Relaxed structures: amorphous Sb25Ge24Te51

A learned potential made each cell by melting and quenching, and DFT then relaxed it at 0 K.

A cell of the glass, with its volume free (Ge23Sb24Te49), relaxed in r2SCAN+rVV10:
96
Lattice="14.64 0 0 0 14.64 0 0 0 14.64" pbc="T T T"
Te 6.526 8.673 0.166
Sb 1.413 4.738 0.339
Ge 8.711 7.391 1.009
Ge 1.076 10.632 1.017
Sb 13.349 1.343 1.129
Te 2.847 12.506 1.421
Te 3.015 2.529 1.467
Te 9.499 2.261 1.676
Te 4.849 6.18 1.715
Sb 10.215 9.504 1.691
Te 12.384 12.101 1.806
Te 6.001 14.404 1.915
Ge 2.196 6.793 2.023
Ge 6.937 3.765 2.133
Te 13.944 3.984 2.063
Sb 8.768 14.103 2.248
Te 13.68 7.682 2.53
Sb 5.692 10.133 2.603
Te 8.422 5.903 3.088
Sb 14.33 10.376 3.306
Te 8.332 10.659 3.551
Te 13.846 0.127 3.694
Sb 1.511 2.451 4
Sb 5.279 7.635 4.084
Sb 2.542 8.833 4.133
Sb 2.158 12.81 4.224
Te 11.087 3.335 4.477
Sb 3.808 0.669 4.576
Te 6.442 2.903 4.701
Sb 8.53 0.773 4.828
Te 2.392 5.142 4.757
Sb 13.441 6.818 5.23
Sb 11.344 8.793 5.427
Te 4.038 11.016 5.428
Te 10.623 13.046 5.514
Ge 12.732 1.588 5.576
Te 6.559 13.533 5.676
Sb 1.231 7.769 6.52
Te 14.586 3.022 6.719
Ge 10.321 4.101 6.847
Te 8.206 5.578 6.836
Sb 3.961 4.46 7.136
Te 0.664 12.725 7.15
Ge 11.659 0.1 7.42
Te 3.303 0.859 7.387
Te 7.643 10.05 7.545
Ge 0.155 10.139 7.636
Sb 8.572 12.699 7.574
Ge 6.057 1.005 7.676
Te 12.166 10.217 7.701
Te 4.699 7.081 7.85
Sb 10.074 7.575 7.753
Te 9.685 1.802 8.074
Ge 3.333 12.813 8.217
Sb 12.092 5.487 8.288
Te 13.934 1.502 9.106
Te 1.84 4.588 9.064
Te 6.03 3.517 9.441
Te 11.142 13.201 9.703
Te 6.188 13.816 9.709
Te 4.057 9.99 9.915
Ge 2.957 7.409 10.006
Sb 14.37 13.198 10.099
Ge 1.887 2 10.167
Te 10.217 4.839 10.349
Te 0.328 10.279 10.336
Sb 6.986 10.371 10.394
Ge 9.386 0.555 10.69
Ge 12.592 8.906 10.794
Te 2.507 13.65 10.811
Te 7.105 7.566 10.87
Ge 3.848 3.862 11.002
Ge 6.752 1.494 11.082
Te 14.192 6.679 11.141
Sb 9.854 7.552 11.362
Ge 12.49 4.26 11.795
Te 9.73 10.766 11.978
Ge 2.869 11.205 12.088
Te 4.07 6.19 12.224
Te 11.202 1.729 12.381
Te 0.496 2.593 12.484
Te 4.646 1.573 12.862
Te 13.564 13.429 12.945
Te 7.505 4.292 13.171
Te 5.342 11.708 13.178
Te 8.441 14.279 13.29
Ge 9.392 6.146 13.615
Te 12.455 9.078 13.638
Ge 9.026 2.187 13.763
Ge 14.305 7.014 13.847
Ge 5.878 14.159 13.936
Te 11.685 5.134 14.276
Sb 1.292 0.672 14.431
Te 2.107 8.58 14.397
Ge 13.718 11.3 14.374
Sb 8.444 10.926 14.495

A cell of the glass, with its volume free (Ge25Sb26Te53), relaxed in r2SCAN+rVV10:
104
Lattice="15.1297 0 0 0 15.1297 0 0 0 15.1297" pbc="T T T"
Te 12.066 1.025 0.147
Te 0.414 3.88 0.124
Ge 1.631 8.556 0.201
Sb 3.493 10.518 0.299
Sb 13.583 11.415 0.326
Ge 6.102 1.6 0.718
Sb 2.795 14.246 0.655
Te 8.971 13.66 0.873
Te 5.378 4.138 1.329
Te 0.102 14.85 1.267
Te 11.255 10.185 1.356
Ge 10.708 3.007 1.55
Te 5.181 8.133 1.777
Sb 9.304 6.785 2.121
Ge 13.803 8.015 2.225
Sb 7.759 9.266 2.204
Te 1.24 6.965 2.288
Sb 8.628 1.379 2.557
Te 2.781 11.887 2.654
Te 4.999 0.171 2.828
Ge 7.208 5.216 2.813
Te 14.651 10.595 2.798
Sb 5.634 12.522 2.796
Te 2.369 2.425 3.256
Te 13.315 3.906 3.518
Te 8.6 12.627 3.953
Ge 5.867 6.884 4.062
Te 12.241 14.806 4.064
Sb 1.259 15.083 4.135
Ge 2.584 8.415 4.325
Te 8.204 3.563 4.502
Ge 13.521 7.608 4.695
Sb 9.454 0 4.97
Sb 0.706 3.969 5.02
Te 7.324 8.729 5.13
Sb 12.628 12.07 5.069
Te 3.736 6.163 5.302
Te 11.275 8.886 5.312
Ge 5.138 12.457 5.429
Ge 4.644 1.785 5.457
Ge 12.592 5.473 5.482
Ge 0.027 1.586 5.964
Sb 10.028 6.368 6.055
Te 0.433 8.459 6.158
Te 3.572 14.501 6.267
Te 3.77 10.499 6.446
Te 15.007 12.616 6.386
Ge 12.935 0.681 6.495
Te 7.456 12.325 6.644
Te 10.957 2.408 6.839
Te 6.951 1.298 7.027
Te 3.051 3.269 7.503
Te 11.167 12.837 7.589
Te 13.886 4.715 7.668
Te 6.725 5.662 7.796
Sb 1.384 1.076 8.272
Sb 1 6.403 8.274
Ge 13.442 14.146 8.423
Sb 11.485 10.166 8.529
Ge 4.785 11.684 8.607
Ge 5.632 14.504 8.551
Te 10.797 6.342 8.799
Sb 14.517 10.407 8.779
Ge 9.355 0.587 8.891
Sb 5.828 3.285 9.104
Ge 11.385 3.117 9.467
Te 7.963 9.264 9.484
Te 2.386 12.067 9.73
Te 3.868 7.444 9.761
Ge 5.383 9.577 9.81
Sb 8.217 6.491 10.025
Sb 14.783 2.422 10.262
Te 8.726 2.862 10.326
Te 11.717 0.441 10.403
Te 3.931 0.662 10.402
Te 14.848 7.849 10.359
Te 7.625 13.968 10.476
Te 1.734 4.265 10.829
Ge 11.639 11.005 11.087
Te 14.052 12.008 11.084
Ge 2.246 8.85 11.444
Te 5.468 4.295 11.948
Sb 3.844 12.909 11.971
Te 11.568 8.644 12.342
Ge 5.222 1.757 12.399
Sb 12.4 4.158 12.449
Te 4.93 10.188 12.372
Te 0.175 0.72 12.472
Ge 7.452 11.546 12.607
Sb 7.492 0.323 12.873
Sb 10.377 1.959 12.901
Te 10.397 12.475 12.944
Sb 0.282 5.575 12.95
Te 2.767 6.95 13.555
Te 1.714 12.229 13.804
Ge 13.882 2.395 13.896
Te 14.524 9.061 14.071
Te 7.796 9.311 14.149
Ge 10.262 10.094 14.102
Sb 9.538 6.239 14.407
Te 3.607 1.771 14.472
Sb 6.54 13.353 14.573
Te 8.719 3.504 14.743
Te 12.204 5.508 14.951

A cell of the glass, with its volume free (Ge23Sb24Te49), relaxed in r2SCAN+rVV10:
96
Lattice="14.6801 0 0 0 14.6801 0 0 0 14.6801" pbc="T T T"
Te 4.882 10.855 0.238
Te 8.895 13.085 0.218
Sb 11.83 13.194 0.285
Ge 10.119 8.147 0.374
Te 12.054 10.239 0.611
Te 0.243 12.23 0.644
Te 12.455 1.932 0.697
Sb 3.913 7.249 0.936
Te 3.495 0.711 1.117
Te 7.567 8.926 1.082
Sb 8.634 4.831 1.209
Sb 7.431 2.188 1.26
Te 0.298 3.248 1.274
Te 3.479 4.402 1.316
Te 1.181 7.878 1.469
Ge 1.213 0.962 2.45
Ge 4.972 10.65 2.872
Sb 10.648 4.057 3.131
Te 9.338 1.306 3.228
Te 6.719 5.671 3.199
Ge 0.09 13.207 3.156
Te 11.921 13.469 3.166
Te 10.746 7.216 3.25
Ge 8.191 7.835 3.391
Sb 11.449 10.571 3.404
Sb 0.076 5.26 3.724
Te 2.976 12.181 3.698
Sb 2.951 4.902 4.044
Te 7.105 11.703 3.978
Te 4.126 8.453 4.069
Te 5.156 1.005 4.265
Te 14.076 10.048 4.26
Sb 2.349 2.147 4.767
Sb 8.582 3.648 5.102
Ge 7.697 9.466 5.224
Te 14.218 2.979 5.42
Ge 2.427 10.132 5.483
Ge 4.113 13.47 5.878
Te 0.728 6.923 6.349
Sb 8.256 13.828 6.35
Te 1.384 13.891 6.422
Ge 11.08 7.541 6.453
Ge 13.417 8.767 6.535
Te 9.951 10.1 6.506
Sb 6.698 1.548 6.6
Te 8.396 6.22 6.684
Sb 10.844 3.072 6.836
Te 12.499 13.765 6.884
Te 5.202 4.601 7.107
Sb 6.03 8.656 7.175
Ge 3.361 2.773 7.288
Te 4.236 10.911 7.41
Ge 14.093 4.782 7.595
Sb 10.282 0.486 7.942
Te 14.383 10.43 8.463
Te 4.47 0.732 8.638
Sb 6.943 12.468 8.646
Ge 11.961 11.858 8.794
Sb 9.54 4.856 8.895
Sb 8.083 9.816 8.88
Ge 1.997 14.42 8.876
Te 11.68 6.848 9.025
Te 1.763 3.923 9.068
Te 12.972 2.489 9.402
Te 2.676 7.999 9.388
Te 7.582 2.229 9.662
Ge 5.438 4.06 9.805
Ge 0.695 1.625 10.009
Ge 0 8.074 10.057
Te 6.868 6.305 10.206
Te 2.212 12.412 10.509
Te 8.867 13.44 10.506
Te 5.839 10.262 10.856
Te 13.016 13.145 11.081
Sb 11.447 0.826 11.176
Sb 3.184 9.336 11.767
Te 11.14 10.626 11.932
Sb 12.753 4.849 11.978
Ge 7.049 1.347 12.122
Ge 3.238 14.376 12.056
Te 0.883 5.35 12.284
Te 9.555 8.214 12.284
Te 9.608 3.975 12.483
Te 0.062 9.464 12.45
Te 5.809 13.763 12.499
Te 0.889 1.521 12.627
Ge 8.828 11.797 12.553
Ge 13.033 2.265 12.846
Te 3.91 6.835 12.847
Sb 7.239 5.494 12.885
Ge 7.369 9.783 12.983
Te 5.5 3.233 13.143
Sb 9.199 1.37 13.778
Ge 0.083 7.251 13.863
Sb 2.875 13.014 14.428
Te 12.442 6.185 14.54

A cell of the glass, with its volume free (Ge25Sb26Te53), relaxed in r2SCAN+rVV10:
104
Lattice="15.0532 0 0 0 15.0532 0 0 0 15.0532" pbc="T T T"
Te 1.709 7.336 0.164
Te 4.76 14.922 0.218
Te 13.928 2.268 0.356
Sb 4.544 8.362 0.574
Te 12.849 11.93 0.589
Sb 6.014 12.499 0.781
Te 7.497 9.229 0.906
Sb 6.056 4.285 1.118
Sb 1.171 1.034 1.539
Ge 2.065 5.174 1.654
Te 8.52 13.614 1.729
Sb 8.617 5.405 2.066
Sb 11.595 14.399 2.148
Te 13.229 4.974 2.349
Te 11.203 8.681 2.332
Te 0.094 9.021 2.727
Te 4.337 5.879 2.845
Te 6.385 2.134 2.987
Ge 12.968 10.706 3.034
Sb 1.95 11.709 3
Te 14.308 14.625 3.234
Te 10.767 1.841 3.341
Sb 7.256 7.678 3.253
Te 3.924 9.799 3.569
Te 3.572 14.103 3.603
Ge 0.56 5.234 3.656
Te 1.449 2.648 3.911
Ge 12.435 6.921 3.942
Ge 8.39 12.418 4.156
Ge 13.405 2.045 4.256
Sb 8.233 3.69 4.445
Sb 9.38 9.147 4.532
Ge 5.568 11.773 4.598
Te 11.116 12.871 4.61
Ge 4.234 3.923 4.995
Te 14.213 8.306 5.34
Te 7.378 14.658 5.491
Te 0.717 11.779 5.596
Te 10.362 6.634 5.741
Ge 10.317 0.219 5.955
Te 6.44 5.289 6.084
Sb 2.225 14.154 6.134
Te 2.507 5.516 6.499
Te 6.836 9.954 6.519
Te 13.222 0.513 6.574
Sb 4.463 8.233 6.798
Te 4.089 1.803 7.029
Te 13.675 4.65 6.964
Sb 4.311 12.314 7.018
Sb 1.15 3.185 7.3
Sb 11.973 8.119 7.622
Sb 10.386 10.826 7.658
Te 9.857 2.863 7.819
Sb 2.572 10.188 7.798
Te 13.15 11.501 7.947
Ge 7.476 13.577 7.948
Ge 12.429 2.58 7.979
Sb 6.432 2.972 8.072
Te 10.057 13.783 8.396
Ge 6.199 11.484 8.877
Ge 13.071 13.997 9.296
Te 0.813 14.222 9.292
Te 0.254 7.69 9.456
Ge 4.024 15.01 9.501
Te 4.551 8.804 9.562
Te 6.739 0.333 9.781
Te 11.345 6.707 10.043
Te 1.46 3.76 10.065
Sb 7.942 5.912 10.131
Te 5.481 4.512 10.248
Ge 14.083 5.225 10.155
Te 9.3 10.349 10.245
Ge 9.933 1.653 10.347
Te 12.651 2.183 10.557
Sb 13.941 10.268 10.616
Te 4.176 12.653 11.05
Ge 11.445 9.096 11.114
Ge 1.474 12.351 11.136
Ge 0.901 1.398 11.489
Ge 8.987 3.808 11.538
Sb 1.957 8.813 11.567
Te 3.642 1.507 11.739
Te 12.849 12.81 11.797
Sb 7.353 7.887 12.182
Sb 9.833 13.132 12.52
Sb 2.312 6.169 12.693
Ge 5.507 14.635 12.694
Te 14.467 5.537 12.944
Te 7.09 2.79 13.111
Ge 14.045 14.945 13.059
Te 7.175 12.062 13.289
Te 14.797 9.526 13.353
Ge 0.478 3.135 13.473
Te 10.591 4.58 13.545
Te 5.359 6.435 13.585
Te 11.13 8.716 13.688
Te 1.312 13.645 13.655
Te 3.811 10.496 13.792
Te 10.894 0.416 13.902
Ge 8.928 7.16 14.343
Te 2.773 3.337 14.934
Ge 1.341 11.157 14.873
Sb 10.1 11.38 14.862
Sb 9.201 2.556 15.01

A cell of the glass, with its volume free (Ge23Sb24Te49), relaxed in r2SCAN+rVV10:
96
Lattice="14.5983 0 0 0 14.5983 0 0 0 14.5983" pbc="T T T"
Sb 8.59 9.674 0.118
Sb 12.826 7.988 0.2
Te 1.259 8.864 0.16
Te 8.744 14.041 0.387
Te 1.784 0.504 0.708
Ge 6.324 0.398 0.997
Te 4.247 6.232 0.968
Te 10.094 7.35 0.959
Te 4.699 12.787 1.051
Ge 3.684 3.54 1.158
Sb 12.151 10.673 1.197
Ge 13.229 3.968 1.287
Sb 4.604 9.921 1.365
Ge 8.269 5.027 1.704
Ge 1.696 6.791 1.869
Ge 13.807 0.346 2.091
Te 7.004 9.027 2.406
Te 10.232 3.215 2.522
Ge 9.287 11.842 2.516
Te 6.115 3.597 2.684
Sb 13.357 6.57 2.666
Te 14.331 10.864 3.013
Te 14.497 2.744 3.346
Te 11.081 13.737 3.255
Sb 2.673 13.174 3.445
Sb 6.926 0.586 3.66
Ge 11.174 5.311 3.927
Sb 5.001 6.174 3.861
Te 2.541 8.221 4.129
Te 10.533 9.743 4.091
Te 4.084 0.915 4.307
Te 7.243 12.439 4.282
Ge 14.274 8.543 4.469
Ge 9.328 1.844 4.725
Te 8.866 6.365 4.736
Sb 12.177 11.796 5.076
Te 0.24 13.994 5.194
Te 3.739 11.311 5.34
Te 3.365 4.447 5.419
Sb 12.908 4.274 5.769
Sb 7.95 3.957 5.93
Sb 1.335 6.316 6.096
Te 11.694 1.825 6.549
Sb 5.088 13.463 6.619
Ge 1.515 1.265 6.744
Te 5.823 7.851 6.677
Sb 8.19 10.37 6.742
Te 13.391 9.414 7.068
Sb 0.904 11.996 7.221
Te 10.165 12.471 7.308
Te 11.279 6.138 7.496
Ge 5.637 5.206 7.712
Te 7.638 1.228 8.021
Sb 9.722 3.7 8.21
Te 0.79 4.128 8.403
Te 2.791 13.976 8.372
Te 6.247 11.586 8.518
Sb 14.008 1.57 8.566
Ge 1.82 7.338 8.58
Te 2.867 9.808 8.795
Te 9.161 8.66 8.897
Sb 11.762 10.833 9.08
Ge 5.385 8.561 9.231
Te 13.717 12.984 9.245
Te 4.368 2.413 9.293
Te 7.62 5.222 9.786
Te 3.925 6.208 9.776
Ge 12.444 6.15 9.866
Sb 8.503 13.59 9.889
Ge 6.804 2.678 10.133
Ge 0.131 6.976 10.425
Ge 7.671 9.946 10.773
Te 12.31 3.775 11.009
Te 10.214 0.902 11.18
Ge 0.551 4.507 11.247
Te 1.184 1.231 11.298
Te 13.89 9.329 11.304
Ge 1.84 9.876 11.27
Ge 3.013 3.372 11.425
Te 10.752 7.342 11.542
Te 6.147 13.786 11.58
Te 9.721 11.449 11.948
Te 2.485 12.303 11.94
Sb 7.793 1.582 12.494
Sb 2.952 7.851 12.661
Te 7.115 7.986 12.802
Sb 5.023 9.889 13.05
Te 4.695 2.634 13.405
Sb 11.124 5.207 13.381
Ge 7.517 12.224 13.395
Ge 0.331 1.922 13.65
Te 8.418 4.353 13.557
Te 13.278 12.254 13.674
Te 0.85 4.475 14.214
Te 12.498 1.463 14.461
Sb 1.362 12.244 14.531

A cell of the glass, with its volume free (Ge25Sb26Te53), relaxed in r2SCAN+rVV10:
104
Lattice="15.0361 0 0 0 15.0361 0 0 0 15.0361" pbc="T T T"
Ge 2.35 12.764 0.099
Te 12.573 3.39 0.274
Sb 2.503 7.521 0.36
Te 12.437 14.176 0.363
Te 8.479 0.33 0.455
Ge 10.722 7.538 0.64
Te 4.524 2.604 0.925
Te 1.439 4.9 0.85
Te 0.253 11.295 1.093
Ge 9.034 12.817 1.182
Sb 5.641 14.801 1.277
Te 13.263 6.987 1.651
Ge 5.649 9.671 1.692
Te 9.347 4.917 1.753
Sb 2.169 1.479 2.083
Sb 11.179 0.984 2.35
Te 6.678 12.212 2.348
Ge 14.463 13.572 2.352
Te 9.37 8.923 2.508
Te 3.102 13.836 2.593
Te 5.553 6.405 2.704
Sb 1.15 8.794 2.657
Sb 13.719 4.074 3.135
Ge 8.116 6.756 3.197
Sb 7.293 2.701 3.482
Te 3.628 10.076 3.594
Te 10.201 13.564 3.594
Te 13.678 1.273 3.82
Ge 12.614 12.374 3.825
Sb 11.007 4.697 4.271
Te 1.943 6.481 4.275
Te 6.537 0.235 4.66
Te 3.248 2.907 4.66
Te 9.711 2.268 4.914
Ge 0.482 13.361 4.922
Te 12.843 7.694 5.014
Te 6.906 9.739 5.11
Sb 4.628 7.914 5.215
Sb 11.547 10.203 5.282
Sb 5.968 4.494 5.415
Te 0.629 10.711 5.748
Te 8.392 6.22 5.756
Sb 14.945 4.387 5.964
Te 13.069 13.583 6.249
Sb 0.214 7.188 6.5
Ge 3.306 1.401 6.742
Ge 1.92 14.389 6.732
Te 3.891 12.637 6.915
Ge 5.643 0.775 7.094
Te 12.36 4.101 7.067
Te 7.762 12.789 7.082
Ge 13.288 10.995 7.282
Ge 11.409 6.707 7.435
Te 9.827 9.565 7.702
Ge 7.134 10.185 7.739
Te 6.818 3.016 7.816
Ge 2.26 10.718 7.89
Te 3.759 8.674 8.059
Te 2.86 5.19 8.411
Te 10.608 0.413 8.63
Ge 2.512 2.636 8.734
Ge 5.759 13.796 8.677
Te -0.001 1.947 8.821
Sb 0.472 14.22 9.015
Ge 9.365 13.163 9.151
Te 9.785 4.983 9.279
Te 13.36 7.475 9.279
Ge 11.112 11.315 9.331
Te 6.68 7.424 9.681
Te 0.495 10.735 9.82
Sb 5.222 4.587 10.2
Sb 12.477 5.013 10.392
Sb 8.865 1.641 10.525
Sb 12.649 13.575 10.797
Te 3.992 2.031 10.854
Te 2.542 13.973 10.878
Sb 1.503 6.813 11.066
Te 5.868 11.204 11.087
Sb 7.836 13.966 11.2
Te 9.878 9.928 11.326
Sb 8.688 6.478 11.447
Te 13.022 1.339 11.842
Te 0.333 4.361 11.809
Ge 5.474 8.657 11.807
Ge 1.686 11.684 12.051
Sb 12.436 9.108 12.322
Te 7.396 4.075 12.458
Te 3.913 6.019 12.594
Sb 10.336 13.553 12.667
Te 14.141 12.207 12.824
Te 11.67 6.313 12.888
Sb 10.347 1.369 13.062
Te 0.5 8.221 13.477
Sb 2.583 3.477 13.555
Te 4.829 14.288 13.638
Ge 6.13 11.931 13.695
Te 7.305 8.242 13.865
Ge 9.418 11.272 14.025
Te 1.217 0.649 14.32
Ge 13.715 1.215 14.406
Ge 14.185 5.741 14.387
Sb 6.377 5.726 14.65
Te 3.972 10.523 14.752
Te 11.709 10.115 14.951
